Relaxed surfaces of HfSc2B4O (R-3m)

Miller indices refer to the conventional cell with roughly a = 3.1 Å, c = 28.4 Å. A slab's termination, or an adsorbate's site, needn't be the most stable one. Unless it was free, the lattice is the bulk crystal's, which may come from another functional.

A (0001) slab (8 B, 2 Hf, 2 O and 4 Sc atoms), relaxed in r2SCAN with the first 8 atoms held:
16
Lattice="3.125 0 0 -1.5625 2.7064 0 0 0 32.981" pbc="T T F"
Hf 1.563 0.902 12.336
B 0 0 14.128
B 0 1.804 14.056
Sc 1.563 0.902 15.809
O 0 1.804 17.172
Sc 0 0 18.536
B 1.563 0.902 20.217
B 0 1.804 20.289
O 0 0 7.791
Sc 1.563 0.902 8.601
B 0 0 10.627
B 0 1.804 10.581
Hf 0 0 22.006
B 1.563 0.902 23.76
B 0 1.804 23.772
Sc 0 0 25.47

A (0001) slab (16 B, 4 Hf, 4 O and 8 Sc atoms), relaxed in r2SCAN:
32
Lattice="3.125 0 0 0 5.4127 0 0 0 34.3449" pbc="T T F"
O 0 5.399 7.81
Sc 1.563 0.825 8.757
Sc 0 3.693 8.848
B 0 1.803 10.591
B 1.563 2.692 10.555
B 1.563 4.521 10.562
B 0 0.013 10.677
Hf 1.563 0.909 12.344
Hf 0 3.604 12.326
B 0 0 14.126
B 0 1.807 14.065
B 1.563 2.709 14.12
B 1.563 4.512 14.059
Sc 1.563 0.904 15.816
Sc 0 3.609 15.812
O 0 1.807 17.171
O 1.563 4.508 17.174
Sc 1.563 2.706 18.533
Sc 0 5.411 18.529
B 1.563 0.902 20.219
B 0 3.606 20.225
B 0 1.803 20.285
B 1.563 4.508 20.28
Hf 1.563 2.711 22.018
Hf 0 5.406 22.001
B 1.563 0.889 23.668
B 0 1.794 23.783
B 0 3.622 23.79
B 1.563 4.512 23.754
Sc 1.563 2.621 25.497
Sc 0 0.077 25.588
O 1.563 0.916 26.535

A (01-18) slab (20 B, 5 Hf, 5 O and 10 Sc atoms), relaxed in r2SCAN:
40
Lattice="3.125 0 0 0 12.0682 0 0 0 24.4255" pbc="T T F"
B 1.563 0.543 7.683
B 0 4.945 7.681
Sc 1.563 6.803 7.809
O 0 8.427 7.823
Hf 0 2.385 7.882
Sc 1.563 10.04 8.01
B 1.563 4.325 8.132
B 0 12.004 8.229
B 1.563 3.243 9.657
B 0 10.912 9.719
Sc 0 5.157 10.014
O 1.563 6.78 10.005
Hf 1.563 0.746 10.092
Sc 0 8.418 10.128
B 0 2.652 10.337
B 1.563 10.303 10.399
B 0 1.636 11.854
B 1.563 9.271 11.897
Sc 1.563 3.504 12.119
O 0 5.155 12.213
Hf 0 11.189 12.213
Sc 1.563 6.806 12.306
B 1.563 1.038 12.529
B 0 8.673 12.572
B 1.563 0.006 14.026
B 0 7.657 14.088
Sc 0 1.891 14.298
Hf 1.563 9.564 14.333
O 1.563 3.529 14.421
Sc 0 5.152 14.411
B 0 11.465 14.706
B 1.563 7.066 14.768
B 0 10.374 16.196
B 1.563 5.984 16.293
Sc 1.563 0.269 16.416
Hf 0 7.925 16.543
O 0 1.882 16.602
Sc 1.563 3.506 16.617
B 0 5.364 16.745
B 1.563 9.766 16.742

A (0 1 -1 11) slab (48 B, 12 Hf, 12 O and 24 Sc atoms), relaxed in r2SCAN:
96
Lattice="3.125 0 0 0 27.7148 0 0 0 26.3342" pbc="T T F"
O 0 10.559 7.651
Sc 1.563 11.782 7.835
Sc 0 25.818 7.846
B 0 0.537 8.036
B 1.563 14.374 8.039
Hf 1.563 2.284 8.476
B 0 13.7 8.528
Hf 0 16.128 8.467
B 1.563 27.557 8.493
B 1.563 4.799 8.664
B 0 18.642 8.672
B 0 4.126 9.027
Sc 0 6.598 9.049
B 1.563 17.975 9.045
Sc 1.563 20.44 9.054
O 1.563 8.134 9.374
O 0 21.974 9.38
Sc 0 9.763 9.594
Sc 1.563 23.6 9.664
B 1.563 26.178 9.711
B 0 12.39 9.789
B 1.563 11.634 10.298
B 0 25.483 10.284
Hf 0 0.293 10.41
B 0 2.826 10.376
Hf 1.563 14.17 10.423
B 1.563 16.683 10.379
B 1.563 2.138 10.948
Sc 1.563 4.66 10.997
B 0 15.998 10.96
Sc 0 18.514 11.007
O 0 6.261 11.228
O 1.563 20.117 11.24
Sc 1.563 7.854 11.593
B 1.563 10.36 11.575
Sc 0 21.711 11.597
B 0 24.222 11.572
B 0 9.674 12.148
Hf 0 12.198 12.247
B 1.563 23.534 12.158
Hf 1.563 26.055 12.247
B 1.563 0.89 12.287
B 0 14.759 12.306
Sc 0 2.701 12.83
Sc 1.563 16.565 12.84
B 0 0.188 12.859
B 1.563 14.045 12.87
O 1.563 4.309 13.161
O 0 18.174 13.174
Sc 0 5.918 13.494
B 0 8.438 13.464
Sc 1.563 19.782 13.504
B 1.563 22.295 13.475
B 1.563 7.725 14.028
B 0 21.593 14.048
Hf 1.563 10.285 14.087
Hf 0 24.143 14.087
B 1.563 12.809 14.187
B 0 26.664 14.176
Sc 1.563 0.772 14.737
Sc 0 14.629 14.741
B 0 12.123 14.76
B 1.563 25.976 14.762
O 0 2.366 15.095
O 1.563 16.222 15.106
Sc 1.563 3.969 15.327
Sc 0 17.823 15.337
B 1.563 6.485 15.375
B 0 20.345 15.386
Hf 0 8.314 15.911
Hf 1.563 22.19 15.924
B 0 5.8 15.956
B 0 10.849 16.036
B 1.563 19.657 15.958
B 1.563 24.715 16.05
B 1.563 10.094 16.545
B 0 24.02 16.623
Sc 1.563 12.721 16.74
Sc 0 26.598 16.67
O 1.563 0.509 16.954
O 0 14.349 16.96
Sc 0 2.043 17.28
B 0 4.509 17.289
Sc 1.563 15.885 17.285
B 1.563 18.357 17.308
B 1.563 3.841 17.662
B 0 17.685 17.67
B 1.563 8.783 17.806
B 0 22.641 17.841
Hf 1.563 6.356 17.867
Hf 0 20.199 17.858
B 0 8.11 18.296
B 1.563 21.946 18.299
Sc 0 10.701 18.499
Sc 1.563 24.38 18.489
O 1.563 11.924 18.683
